Relaxed point defects in Ca2In2O5 (Pnma)

Each is one defect in a periodic cell, named by the atoms that it adds and removes. Nearby atoms may have rearranged, and its site needn't be the most stable one. Unless it was free, the lattice is the bulk crystal's, which may come from another functional.

One interstitial O atom (Ca32In32O81, charge -1, atomic moments summing to 0.9 μB), loosely relaxed in r2SCAN:
145
Lattice="11.6937 0 0 5.8468 0 -11.6139 0 15.0496 0" pbc="T T T"
Ca 9.139 1.649 -11.526
Ca 14.97 1.688 -11.503
Ca 14.974 5.83 -11.502
Ca 9.142 5.868 -11.526
In 11.663 11.284 -11.426
In 17.348 11.285 -11.26
O 7.941 11.284 -11.063
O 5.525 2.124 -10.97
O 11.381 2.098 -10.976
O 5.529 5.394 -10.97
O 11.384 5.421 -10.977
O 15.187 11.285 -10.973
O 9.952 7.964 -10.48
O 9.95 14.603 -10.481
O 15.784 7.911 -10.441
O 15.785 14.66 -10.44
O 10.027 11.282 -10.208
O 7.013 7.957 -9.872
O 7.011 14.612 -9.87
O 12.828 8.004 -9.83
O 12.825 14.562 -9.83
O 12.461 11.284 -9.462
O 8.441 2.109 -9.381
O 14.259 2.113 -9.357
O 8.442 5.408 -9.381
O 14.258 5.41 -9.357
O 6.005 11.283 -9.143
In 14.468 11.283 -8.989
In 8.176 11.285 -8.946
Ca 12.006 1.616 -8.811
Ca 6.193 1.683 -8.808
Ca 6.194 5.837 -8.806
Ca 12.003 5.899 -8.81
Ca 11.236 9.373 -8.761
Ca 11.235 13.196 -8.762
In 8.755 -0.001 -8.712
In 14.577 0.002 -8.697
In 8.755 7.518 -8.713
In 14.584 7.519 -8.695
Ca 5.501 9.104 -8.556
Ca 5.501 13.461 -8.558
In 9.206 3.758 -8.468
In 15.029 3.761 -8.443
O 5.398 3.76 -8.004
O 11.266 3.758 -8.042
O 8.962 9.609 -8.039
O 14.987 9.585 -8.005
O 8.963 12.959 -8.038
O 14.985 12.984 -8.006
O 4.636 0.52 -7.55
O 10.445 0.522 -7.542
O 4.64 6.999 -7.547
O 10.448 7.003 -7.545
O 7.539 0.484 -6.97
O 7.541 7.036 -6.969
O 13.414 0.466 -6.945
O 13.415 7.053 -6.946
O 8.327 3.76 -6.525
O 14.175 3.76 -6.495
O 11.939 9.627 -6.522
O 11.934 12.941 -6.521
O 6.135 9.597 -6.395
O 6.133 12.973 -6.396
In 6.275 3.758 -6.061
In 12.107 3.756 -6.091
Ca 8.379 9.175 -5.882
Ca 14.207 9.184 -5.892
Ca 8.377 13.394 -5.883
Ca 14.201 13.383 -5.893
In 5.812 0.035 -5.796
In 5.814 7.484 -5.794
In 11.654 7.535 -5.85
In 11.653 15.036 -5.849
Ca 3.246 1.663 -5.712
Ca 9.111 1.666 -5.743
Ca 3.249 5.857 -5.712
Ca 9.114 5.854 -5.744
In 5.356 11.285 -5.578
In 11.214 11.283 -5.581
O 11.365 2.105 -5.165
O 11.369 5.414 -5.169
O 5.493 2.126 -5.126
O 5.497 5.393 -5.126
O 3.303 11.284 -5.106
O 9.16 11.285 -5.122
O 4.066 7.98 -4.66
O 9.923 7.959 -4.672
O 4.063 14.587 -4.664
O 9.92 14.61 -4.673
O 12.848 7.988 -4.072
O 12.845 14.58 -4.072
O 6.998 7.937 -4.047
O 6.995 14.633 -4.046
O 8.44 2.124 -3.578
O 2.594 5.414 -3.55
O 8.444 5.395 -3.578
O 6.228 11.284 -3.616
O 12.1 11.285 -3.639
O 2.592 2.103 -3.55
In 8.285 11.284 -3.178
In 2.456 11.283 -3.145
Ca 6.197 1.676 -2.977
Ca 12.031 1.651 -3.018
Ca 6.201 5.844 -2.977
Ca 12.033 5.865 -3.022
In 8.754 0.029 -2.915
In 2.904 7.522 -2.901
In 8.755 7.49 -2.915
Ca 5.468 9.17 -2.858
Ca 5.466 13.397 -2.858
In 2.904 15.044 -2.903
Ca 11.303 9.19 -2.833
Ca 11.3 13.379 -2.832
In 3.362 3.758 -2.65
In 9.219 3.758 -2.651
O 3.229 9.627 -2.251
O 9.059 9.61 -2.326
O 3.228 12.94 -2.25
O 9.057 12.958 -2.326
O 5.416 3.76 -2.193
O 11.281 3.759 -2.22
O 4.674 0.435 -1.761
O 10.494 0.475 -1.762
O 10.498 7.044 -1.765
O 4.675 7.083 -1.761
O 1.742 0.481 -1.16
O 1.741 7.033 -1.16
O 7.609 0.509 -1.146
O 7.613 7.01 -1.144
O 6.311 9.581 -0.752
O 6.311 12.987 -0.752
O 2.52 3.759 -0.699
O 8.35 3.76 -0.707
O 11.898 9.553 -0.676
O 11.896 13.017 -0.675
In 0.464 3.757 -0.275
In 6.297 3.758 -0.25
Ca 2.548 9.174 -0.087
Ca 8.563 9.178 -0.135
Ca 2.546 13.394 -0.086
Ca 8.563 13.39 -0.135
In 11.688 0.028 -0.01
In 5.882 7.527 -0.009
In 11.687 7.492 -0.01
In 5.88 15.041 -0.007

One interstitial Ca atom (Ca33In32O80, charge +2), relaxed in r2SCAN:
145
Lattice="11.6937 0 0 5.8468 0 -11.6139 0 15.0496 0" pbc="T T T"
In 11.657 7.523 -11.602
In 11.67 15.041 -11.6
Ca 9.1 1.625 -11.534
Ca 14.981 1.667 -11.532
Ca 9.141 5.84 -11.531
Ca 14.947 5.806 -11.505
In 11.231 11.29 -11.366
O 5.534 2.078 -10.968
O 11.351 2.083 -10.951
O 15.043 11.232 -11.022
O 5.527 5.38 -10.949
O 11.406 5.429 -10.938
O 9.194 11.271 -10.881
O 15.737 7.937 -10.631
O 9.898 8.009 -10.486
O 9.913 14.563 -10.496
O 15.776 14.629 -10.486
Ca 16.792 9.964 -10.278
O 12.89 8.032 -9.858
O 6.914 8.099 -9.883
O 7.017 14.543 -9.88
O 12.877 14.597 -9.868
O 8.435 2.107 -9.378
O 14.296 2.127 -9.391
O 8.412 5.459 -9.351
O 12.121 11.268 -9.412
O 14.381 5.455 -9.322
O 6.371 11.167 -8.975
In 14.166 11.276 -9.006
In 8.406 11.325 -8.905
Ca 6.193 1.625 -8.806
Ca 12.06 1.671 -8.813
Ca 6.164 5.829 -8.783
Ca 12.118 5.889 -8.787
In 14.637 0.023 -8.722
In 8.776 7.527 -8.745
In 14.725 7.568 -8.744
Ca 5.499 13.287 -8.665
In 8.777 15.043 -8.731
Ca 11.32 9.198 -8.597
Ca 11.388 13.393 -8.594
In 9.206 3.767 -8.494
In 15.075 3.744 -8.447
O 15.24 9.679 -8.224
O 11.267 3.784 -8.062
O 14.911 12.935 -8.107
O 5.435 3.752 -7.99
Ca 6.035 9.051 -7.964
O 9.031 9.589 -8
O 9.181 12.977 -8.027
O 10.515 0.495 -7.574
O 10.523 7.08 -7.575
O 4.657 0.46 -7.538
O 4.73 7.111 -7.478
O 7.608 0.466 -6.959
O 13.441 0.481 -6.996
O 7.549 7.229 -6.954
O 13.499 7.152 -7.011
O 8.354 3.799 -6.534
O 14.195 3.762 -6.514
O 6.175 12.974 -6.453
O 12.05 9.67 -6.419
O 12.019 12.954 -6.399
In 6.306 3.72 -6.05
In 12.132 3.743 -6.126
Ca 14.364 9.175 -5.96
In 11.735 7.529 -5.855
O 6.192 9.63 -5.911
Ca 8.442 13.426 -5.912
Ca 14.279 13.425 -5.925
In 11.699 0.047 -5.85
Ca 9.148 5.869 -5.756
Ca 8.485 9.191 -5.794
In 5.87 15.041 -5.8
Ca 3.287 1.655 -5.716
Ca 9.131 1.693 -5.741
Ca 3.262 5.855 -5.716
In 5.882 7.406 -5.6
In 11.254 11.311 -5.482
In 5.362 11.424 -5.452
O 11.371 2.13 -5.158
O 11.4 5.427 -5.241
O 5.547 2.074 -5.133
O 5.544 5.352 -5.078
O 3.284 11.295 -5.095
O 9.176 11.318 -5.104
O 4.094 7.936 -4.623
O 10.002 7.979 -4.617
O 4.154 14.545 -4.631
O 9.992 14.589 -4.636
O 12.971 14.691 -4.16
O 12.935 7.89 -4.123
O 7.09 14.499 -4.033
O 7.07 7.918 -3.901
O 2.654 2.114 -3.552
O 8.436 2.096 -3.581
O 2.615 5.385 -3.551
O 8.506 5.387 -3.579
O 6.198 11.354 -3.485
O 11.989 11.306 -3.441
In 8.234 11.348 -3.222
Ca 12.07 5.759 -3.089
In 2.428 11.304 -3.14
Ca 6.213 1.668 -2.976
Ca 12.105 1.737 -3.011
In 2.954 0.018 -2.902
In 8.788 0.022 -2.901
Ca 6.259 5.803 -2.893
In 8.825 7.439 -2.878
In 2.936 7.474 -2.891
Ca 11.438 9.005 -2.908
Ca 5.43 9.197 -2.864
Ca 11.459 13.631 -2.945
Ca 5.465 13.437 -2.761
In 9.221 3.722 -2.65
In 3.408 3.756 -2.632
O 3.158 9.61 -2.277
O 5.446 3.738 -2.164
O 11.273 3.758 -2.195
O 9.261 9.853 -2.191
O 9.261 12.808 -2.159
O 3.2 12.951 -2.24
O 10.537 0.506 -1.811
O 10.587 7.014 -1.836
O 4.683 0.472 -1.749
O 4.672 7.015 -1.74
O 1.713 0.437 -1.187
In 10.63 11.382 -1.179
O 7.609 0.405 -1.145
O 1.766 7.085 -1.132
O 7.62 7.073 -1.125
O 11.927 12.924 -0.755
O 8.326 3.749 -0.716
O 2.509 3.756 -0.694
O 6.08 9.613 -0.691
O 11.854 9.706 -0.699
O 6.173 12.938 -0.634
In 0.457 3.725 -0.251
In 6.28 3.735 -0.212
Ca 8.255 9.149 -0.156
In 11.699 7.394 -0.058
Ca 2.495 9.239 -0.106
Ca 2.473 13.323 -0.077
Ca 8.366 13.42 -0.007
In 11.668 15.016 -0.025

One interstitial In atom (Ca32In33O80, charge +3), relaxed in r2SCAN:
145
Lattice="11.6937 0 0 5.8468 0 -11.6139 0 15.0496 0" pbc="T T T"
In 17.5 7.529 -11.593
In 17.504 15.045 -11.598
Ca 14.934 1.629 -11.54
Ca 9.119 1.672 -11.535
Ca 9.084 5.796 -11.508
Ca 15.002 5.828 -11.535
In 17.051 11.299 -11.379
O 11.362 2.081 -10.961
O 9.281 11.202 -10.972
O 17.181 2.083 -10.949
O 5.572 5.439 -10.93
O 11.348 5.372 -10.933
O 15.013 11.271 -10.904
O 9.923 8.024 -10.624
O 15.745 8.021 -10.462
O 9.92 14.627 -10.482
O 15.745 14.562 -10.499
In 10.879 9.914 -10.277
O 12.725 8.111 -9.892
O 12.846 14.527 -9.892
O 7.014 14.589 -9.866
O 7.055 8.056 -9.849
O 8.425 2.136 -9.396
O 14.26 2.107 -9.385
O 14.242 5.459 -9.357
O 6.263 11.263 -9.428
O 8.551 5.484 -9.319
O 12.113 11.098 -9.117
In 8.286 11.285 -8.979
In 14.195 11.314 -8.96
Ca 12.022 1.624 -8.8
Ca 6.187 1.668 -8.813
Ca 11.993 5.81 -8.761
Ca 6.27 5.893 -8.777
In 8.766 0.033 -8.724
In 14.617 7.502 -8.738
In 8.879 7.58 -8.726
Ca 11.293 13.296 -8.702
In 14.597 15.04 -8.742
Ca 5.437 9.205 -8.609
Ca 5.505 13.391 -8.6
In 9.212 3.747 -8.452
In 15.034 3.761 -8.494
O 9.488 9.704 -8.342
O 5.403 3.79 -8.068
O 9.036 12.938 -8.103
O 14.968 12.948 -8.066
O 11.261 3.747 -7.98
O 14.756 9.585 -8.009
Ca 11.976 9.029 -7.928
O 10.491 0.432 -7.55
O 4.646 0.466 -7.581
O 4.678 7.108 -7.574
O 10.584 7.137 -7.477
O 7.577 0.493 -6.998
O 13.439 0.462 -6.97
O 7.665 7.177 -6.998
O 13.395 7.222 -6.941
O 8.333 3.768 -6.522
O 14.187 3.803 -6.534
O 12.026 12.94 -6.507
O 6.208 9.683 -6.434
O 6.151 12.952 -6.403
In 6.269 3.737 -6.134
In 12.142 3.709 -6.043
In 5.839 0.049 -5.854
In 5.888 7.546 -5.853
Ca 8.523 9.161 -5.923
O 12.02 9.63 -5.872
Ca 8.416 13.431 -5.923
Ca 14.291 13.419 -5.928
Ca 14.325 9.191 -5.757
In 11.709 15.017 -5.815
Ca 3.265 1.686 -5.744
Ca 9.127 1.657 -5.722
Ca 9.098 5.843 -5.703
Ca 3.3 5.861 -5.746
In 11.723 7.394 -5.582
In 5.411 11.309 -5.465
In 11.201 11.439 -5.439
O 5.557 5.439 -5.262
O 5.503 2.132 -5.161
O 11.385 2.055 -5.145
O 11.383 5.344 -5.068
O 3.331 11.317 -5.095
O 9.119 11.291 -5.098
O 9.937 7.923 -4.609
O 4.167 7.99 -4.593
O 10.004 14.523 -4.635
O 4.136 14.591 -4.637
O 7.124 14.691 -4.172
O 7.085 7.907 -4.116
O 12.939 14.469 -4.053
O 12.922 7.914 -3.893
O 2.563 2.098 -3.585
O 8.498 2.114 -3.561
O 2.668 5.391 -3.565
O 8.443 5.388 -3.54
O 12.039 11.36 -3.474
O 6.13 11.3 -3.408
In 2.381 11.37 -3.221
Ca 6.203 5.754 -3.109
In 8.276 11.314 -3.138
Ca 6.254 1.745 -3.015
Ca 12.037 1.673 -2.985
Ca 5.606 13.656 -2.954
In 2.926 0.026 -2.907
In 8.796 0.019 -2.909
Ca 12.104 5.797 -2.882
In 2.98 7.434 -2.868
In 8.779 7.468 -2.884
Ca 5.589 9.001 -2.885
Ca 11.267 9.203 -2.874
Ca 11.312 13.445 -2.755
In 3.365 3.709 -2.647
In 9.24 3.753 -2.63
O 8.977 9.608 -2.272
O 11.278 3.74 -2.157
O 5.416 3.766 -2.192
O 3.426 9.887 -2.171
O 9.05 12.957 -2.24
O 3.405 12.822 -2.143
O 4.673 0.522 -1.814
O 4.749 7.027 -1.818
O 10.52 0.473 -1.75
O 10.519 7.015 -1.728
O 7.546 0.451 -1.2
In 4.796 11.415 -1.204
O 1.751 0.398 -1.145
O 1.786 7.098 -1.106
O 7.63 7.105 -1.112
O 6.082 12.944 -0.77
O 2.468 3.759 -0.713
O 8.34 3.763 -0.692
O 11.907 9.617 -0.691
O 5.961 9.73 -0.581
O 0.33 12.936 -0.628
In 0.422 3.73 -0.207
In 6.291 3.719 -0.249
Ca 2.383 9.175 -0.168
In 5.872 7.348 -0.05
Ca 8.346 9.227 -0.095
Ca 8.309 13.341 -0.091
Ca 2.512 13.439 -0.005
In 5.809 15.03 -0.033

One interstitial In atom (Ca32In33O80, charge +1), loosely relaxed in r2SCAN:
145
Lattice="11.6937 0 0 5.8468 0 -11.6139 0 15.0496 0" pbc="T T T"
In 5.897 7.616 -11.578
In 5.891 14.958 -11.575
Ca 9.085 1.676 -11.487
Ca 15.054 1.696 -11.519
Ca 9.095 5.83 -11.494
Ca 15.06 5.82 -11.517
In 11.682 11.282 -11.335
O 14.169 11.284 -11.265
O 5.611 2.065 -10.969
O 11.35 2.148 -10.977
O 11.356 5.36 -10.976
O 5.622 5.463 -10.962
O 9.582 11.277 -11.013
In 6.696 11.247 -10.686
O 15.802 7.931 -10.457
O 15.794 14.634 -10.461
O 9.955 14.689 -10.451
O 9.978 7.86 -10.441
O 12.876 7.891 -9.897
O 7.064 8.165 -9.855
O 16.488 11.273 -9.851
O 12.868 14.675 -9.897
O 7.03 14.493 -9.812
O 14.301 2.13 -9.382
O 14.308 5.383 -9.379
O 8.449 2.093 -9.326
O 8.439 5.436 -9.333
O 12.161 11.281 -9.271
In 14.342 11.28 -9.113
In 8.758 11.285 -9.006
Ca 6.219 1.631 -8.786
Ca 12.023 1.691 -8.813
Ca 12.024 5.829 -8.812
Ca 6.215 5.867 -8.775
In 14.601 0.06 -8.702
In 14.602 7.453 -8.701
In 8.802 7.566 -8.691
Ca 5.345 13.356 -8.663
In 8.806 15.009 -8.684
Ca 5.341 9.201 -8.648
Ca 11.524 9.169 -8.536
Ca 11.522 13.395 -8.537
In 9.202 3.767 -8.447
In 15.063 3.753 -8.424
O 14.782 9.556 -8.083
O 14.786 13.005 -8.088
O 5.435 3.758 -8.014
O 11.258 3.761 -7.986
O 9.311 9.615 -7.991
O 9.306 12.958 -7.992
O 4.67 0.447 -7.56
O 4.677 7.074 -7.565
O 10.521 0.516 -7.513
O 10.516 7.002 -7.512
O 13.424 0.493 -6.959
O 13.424 7.019 -6.958
O 7.614 7.093 -6.951
O 7.624 0.429 -6.933
O 8.347 3.764 -6.498
O 14.201 3.757 -6.484
O 6.162 9.64 -6.512
O 6.163 12.927 -6.52
O 12.026 9.599 -6.343
O 12.028 12.967 -6.347
In 6.291 3.752 -6.064
In 12.138 3.761 -6.047
Ca 8.439 9.193 -5.91
Ca 14.27 9.175 -5.906
Ca 8.44 13.379 -5.907
Ca 14.272 13.389 -5.909
In 11.697 0.033 -5.781
In 5.871 7.545 -5.818
In 11.694 7.484 -5.783
In 5.872 15.02 -5.82
Ca 3.29 1.655 -5.705
Ca 9.145 1.683 -5.74
Ca 9.137 5.846 -5.738
Ca 3.291 5.856 -5.703
In 5.431 11.286 -5.567
In 11.24 11.285 -5.531
O 5.561 2.08 -5.162
O 5.566 5.433 -5.171
O 11.371 2.122 -5.102
O 11.367 5.397 -5.104
O 3.374 11.282 -5.137
O 9.172 11.283 -5.08
O 4.134 7.968 -4.668
O 4.137 14.59 -4.665
O 9.98 8.05 -4.592
O 9.987 14.512 -4.587
O 12.903 7.899 -4.058
O 12.907 14.664 -4.06
O 7.086 8.042 -4.034
O 7.088 14.514 -4.032
O 8.496 2.087 -3.567
O 8.494 5.429 -3.565
O 6.277 11.282 -3.599
O 12.11 11.284 -3.574
O 2.622 2.119 -3.537
O 2.626 5.394 -3.537
In 2.487 11.28 -3.207
In 8.306 11.285 -3.172
Ca 6.243 1.653 -3.012
Ca 12.073 1.69 -2.961
Ca 12.073 5.828 -2.964
Ca 6.24 5.86 -3.017
In 2.945 0.031 -2.921
In 8.823 0.01 -2.891
In 2.944 7.484 -2.92
In 8.823 7.506 -2.89
Ca 11.454 9.136 -2.836
Ca 5.466 9.179 -2.845
Ca 5.462 13.384 -2.846
Ca 11.466 13.434 -2.826
In 9.227 3.758 -2.67
In 3.426 3.755 -2.632
O 3.212 9.603 -2.333
O 3.208 12.958 -2.332
O 5.489 3.757 -2.242
O 11.269 3.761 -2.16
O 9.262 9.804 -2.065
O 9.272 12.759 -2.059
O 4.672 0.488 -1.779
O 4.675 7.031 -1.776
O 10.578 0.389 -1.738
O 10.58 7.126 -1.739
O 7.63 0.515 -1.166
O 7.638 7 -1.163
O 1.778 0.335 -1.115
O 1.785 7.172 -1.113
O 2.51 3.754 -0.708
O 8.393 3.758 -0.712
O 6.1 9.495 -0.693
O 6.102 13.067 -0.697
O 11.895 9.852 -0.574
In 10.215 11.291 -0.627
O 11.915 12.714 -0.547
In 6.338 3.752 -0.287
In 0.462 3.763 -0.224
Ca 2.876 9.155 -0.136
Ca 2.845 13.389 -0.142
In 5.823 0.091 -0.018
In 5.836 7.415 -0.019
Ca 8.29 8.983 -0.032
Ca 8.283 13.585 -0.031

One interstitial In atom (Ca32In33O80, charge +2, atomic moments summing to 0.8 μB), loosely relaxed in r2SCAN:
145
Lattice="11.6937 0 0 5.8468 0 -11.6139 0 15.0496 0" pbc="T T T"
In 5.916 7.647 -11.595
In 5.89 14.962 -11.576
Ca 9.088 1.7 -11.489
Ca 15.053 1.689 -11.528
Ca 9.112 5.785 -11.498
Ca 15.081 5.831 -11.529
In 11.528 11.285 -11.321
O 14.242 11.284 -11.214
O 5.607 2.068 -10.953
O 11.348 2.149 -10.974
O 11.364 5.341 -10.971
O 9.235 11.258 -10.991
O 5.65 5.495 -10.944
In 6.832 11.104 -10.809
O 15.83 7.963 -10.465
O 15.803 14.603 -10.474
O 10.025 7.833 -10.391
O 9.973 14.681 -10.421
O 7.158 8.458 -9.96
O 12.901 7.894 -9.906
O 7.078 14.43 -9.856
O 12.879 14.672 -9.904
O 4.984 11.247 -9.844
O 14.302 2.119 -9.391
O 14.325 5.387 -9.388
O 8.432 2.113 -9.334
O 8.405 5.458 -9.344
O 12.043 11.282 -9.295
In 14.281 11.275 -9.101
In 8.812 11.288 -8.854
Ca 6.207 1.644 -8.771
Ca 12.027 1.703 -8.809
Ca 12.032 5.819 -8.804
In 14.612 0.052 -8.714
Ca 6.188 5.804 -8.737
In 14.617 7.453 -8.713
In 8.787 7.574 -8.696
Ca 5.371 13.321 -8.694
In 8.799 15.043 -8.68
Ca 5.346 9.222 -8.64
Ca 11.537 9.113 -8.521
Ca 11.52 13.452 -8.532
In 15.044 3.745 -8.43
In 9.188 3.788 -8.45
O 14.773 9.572 -8.097
O 14.793 12.982 -8.114
O 5.414 3.736 -7.995
O 11.24 3.765 -7.985
O 9.307 12.998 -7.955
O 9.329 9.592 -7.938
O 4.673 0.426 -7.572
O 4.684 7.087 -7.583
O 10.523 0.524 -7.51
O 10.511 6.998 -7.512
O 13.425 0.478 -6.973
O 13.424 7.028 -6.974
O 7.593 7.101 -6.987
O 7.614 0.449 -6.939
O 8.334 3.773 -6.503
O 14.181 3.753 -6.493
O 6.165 9.647 -6.502
O 6.182 12.924 -6.532
O 12.034 12.971 -6.363
O 12.031 9.598 -6.341
In 6.284 3.737 -6.045
In 12.121 3.762 -6.043
Ca 8.425 9.19 -5.864
Ca 14.274 9.181 -5.9
Ca 8.434 13.4 -5.867
Ca 14.28 13.387 -5.92
In 11.7 0.037 -5.776
In 5.864 7.55 -5.825
In 11.693 7.475 -5.785
In 5.866 15.01 -5.826
Ca 3.28 1.651 -5.713
Ca 9.143 1.691 -5.734
Ca 3.282 5.85 -5.714
Ca 9.121 5.855 -5.735
In 5.44 11.299 -5.558
In 11.248 11.293 -5.538
O 5.547 2.065 -5.159
O 5.562 5.435 -5.185
O 11.368 2.121 -5.096
O 11.352 5.396 -5.1
O 3.382 11.289 -5.137
O 9.18 11.29 -5.079
O 4.135 7.958 -4.674
O 4.143 14.577 -4.665
O 9.974 8.038 -4.593
O 9.995 14.52 -4.576
O 12.902 7.888 -4.065
O 12.914 14.664 -4.066
O 7.087 8.034 -4.04
O 7.092 14.503 -4.03
O 8.485 2.086 -3.559
O 8.474 5.427 -3.56
O 6.294 11.287 -3.588
O 12.113 11.294 -3.587
O 2.624 2.113 -3.548
O 2.634 5.391 -3.544
In 2.484 11.294 -3.205
In 8.327 11.298 -3.164
Ca 6.234 1.643 -3.013
Ca 12.075 1.697 -2.951
Ca 12.075 5.82 -2.962
Ca 6.221 5.865 -3.023
In 2.946 0.032 -2.928
In 8.826 0.013 -2.885
In 2.943 7.477 -2.939
In 8.825 7.497 -2.886
Ca 11.433 9.141 -2.886
Ca 5.475 9.184 -2.85
Ca 5.456 13.382 -2.838
Ca 11.48 13.438 -2.828
In 9.223 3.76 -2.669
In 3.422 3.746 -2.639
O 3.226 9.604 -2.369
O 3.208 12.964 -2.314
O 5.485 3.757 -2.243
O 11.261 3.764 -2.143
O 9.256 9.81 -2.049
O 9.295 12.757 -2.03
O 4.664 0.479 -1.765
O 4.664 7.059 -1.75
O 10.577 0.394 -1.731
O 10.582 7.116 -1.739
O 7.616 0.489 -1.165
O 7.634 7.023 -1.162
O 1.768 0.374 -1.123
O 1.803 7.137 -1.106
O 2.5 3.748 -0.716
O 8.401 3.76 -0.707
O 11.915 9.836 -0.681
O 6.039 13.035 -0.656
O 6.003 9.514 -0.642
In 10.268 11.303 -0.614
O 0.306 12.687 -0.56
In 6.35 3.741 -0.294
In 0.454 3.773 -0.208
Ca 2.976 9.03 -0.203
Ca 2.786 13.48 -0.143
In 5.818 0.099 -0.006
In 5.856 7.383 -0.002
Ca 8.282 9.007 -0.03
Ca 8.265 13.565 -0.024

O in place of one Ca atom (Ca31In32O81, charge -2), loosely relaxed in r2SCAN:
144
Lattice="11.6937 0 0 5.8468 0 -11.6139 0 15.0496 0" pbc="T T T"
Ca 9.149 1.66 -11.573
Ca 14.988 1.673 -11.561
In 5.883 0.066 -11.496
Ca 15.004 5.834 -11.469
Ca 9.149 5.861 -11.516
In 17.108 11.315 -11.35
In 11.265 11.28 -11.347
O 11.379 2.069 -11.147
O 17.169 2.13 -11.068
O 11.41 5.4 -10.951
O 5.577 5.465 -11.019
O 9.203 11.277 -10.929
O 15.042 11.3 -10.906
O 9.958 7.966 -10.495
O 15.809 7.96 -10.471
O 9.98 14.589 -10.459
O 15.777 14.612 -10.426
O 7.168 14.328 -9.969
O 12.882 7.939 -9.857
O 7.036 8.054 -9.882
O 12.848 14.417 -9.934
O 13.942 2.166 -9.564
O 8.847 2.066 -9.402
O 8.413 5.461 -9.372
O 6.239 11.301 -9.394
O 12.124 11.279 -9.406
O 14.375 5.345 -9.309
In 8.303 11.317 -8.988
In 14.183 11.396 -8.955
Ca 11.734 1.724 -8.931
In 14.452 0.077 -8.799
Ca 12.104 5.803 -8.786
Ca 6.147 5.937 -8.834
In 8.645 0.062 -8.687
In 8.78 7.549 -8.727
In 14.628 7.494 -8.719
Ca 5.52 13.502 -8.655
Ca 5.468 9.229 -8.617
Ca 11.369 9.181 -8.622
Ca 11.247 13.402 -8.625
In 15.11 3.498 -8.503
In 9.097 3.794 -8.435
O 9.107 9.651 -8.093
O 14.89 9.674 -8.108
O 14.973 13.058 -8.055
O 11.185 3.792 -7.977
O 9.067 12.929 -8.042
O 5.297 4.103 -7.931
O 5.408 0.672 -7.766
O 4.098 1.358 -7.722
O 10.519 0.392 -7.553
O 10.549 7.075 -7.593
O 4.687 7.21 -7.553
O 7.627 7.112 -6.956
O 13.426 0.402 -6.932
O 13.476 7.06 -6.942
O 7.818 0.312 -6.749
O 14.151 3.725 -6.539
O 8.323 3.761 -6.477
O 12.023 9.607 -6.456
O 6.19 9.651 -6.463
O 12.015 12.907 -6.477
O 6.15 12.986 -6.452
In 6.23 3.696 -6.162
In 12.126 3.749 -6.076
Ca 8.437 9.193 -5.93
Ca 14.295 9.157 -5.94
Ca 8.456 13.359 -5.882
Ca 14.247 13.397 -5.905
In 5.947 0.076 -5.775
Ca 3.367 5.766 -5.844
In 5.876 7.532 -5.796
In 11.709 7.506 -5.812
In 11.689 15.026 -5.816
Ca 9.187 1.691 -5.697
Ca 9.116 5.859 -5.718
Ca 3.181 1.685 -5.615
In 5.415 11.309 -5.578
In 11.264 11.268 -5.551
O 5.598 5.42 -5.167
O 11.37 5.413 -5.155
O 5.502 2.125 -5.086
O 11.418 2.092 -5.12
O 9.216 11.239 -5.089
O 3.351 11.277 -5.141
O 4.141 8.021 -4.654
O 9.955 7.982 -4.675
O 4.108 14.637 -4.75
O 10.004 14.54 -4.605
O 12.884 7.986 -4.055
O 12.9 14.59 -4.062
O 7.05 7.981 -4.038
O 7.023 14.603 -3.987
O 2.658 5.422 -3.626
O 8.499 5.429 -3.553
O 6.281 11.269 -3.624
O 12.127 11.283 -3.607
O 8.502 2.1 -3.53
O 2.611 2.116 -3.449
In 2.49 11.26 -3.193
In 8.334 11.264 -3.155
Ca 6.247 5.839 -3.022
Ca 12.097 5.859 -3.009
Ca 12.062 1.644 -2.934
Ca 6.24 1.669 -2.948
In 2.958 7.511 -2.938
In 8.796 7.524 -2.895
In 2.939 15.028 -2.919
In 8.799 15.03 -2.893
Ca 5.508 9.183 -2.821
Ca 11.346 9.192 -2.825
Ca 5.497 13.361 -2.843
Ca 11.363 13.402 -2.786
In 9.274 3.774 -2.662
In 3.406 3.8 -2.64
O 3.26 9.622 -2.263
O 3.247 12.923 -2.303
O 9.103 12.912 -2.257
O 5.46 3.782 -2.206
O 11.324 3.785 -2.23
O 9.093 9.62 -2.226
O 4.696 0.385 -1.81
O 4.708 7.041 -1.776
O 10.574 7.096 -1.799
O 10.534 0.413 -1.727
O 1.755 0.436 -1.155
O 1.792 7.078 -1.165
O 7.614 0.429 -1.148
O 7.644 7.058 -1.123
O 2.531 3.796 -0.701
O 8.393 3.786 -0.733
O 12.016 9.654 -0.665
O 6.184 12.889 -0.714
O 11.993 12.962 -0.65
O 6.171 9.611 -0.644
In 6.354 3.763 -0.259
In 0.471 3.762 -0.238
Ca 2.581 9.194 -0.101
Ca 8.421 9.193 -0.058
Ca 2.578 13.391 -0.099
Ca 8.442 13.394 -0.106
In 0.024 7.548 -0.03
In 5.872 7.498 -0.008
In 5.847 14.991 -0.038
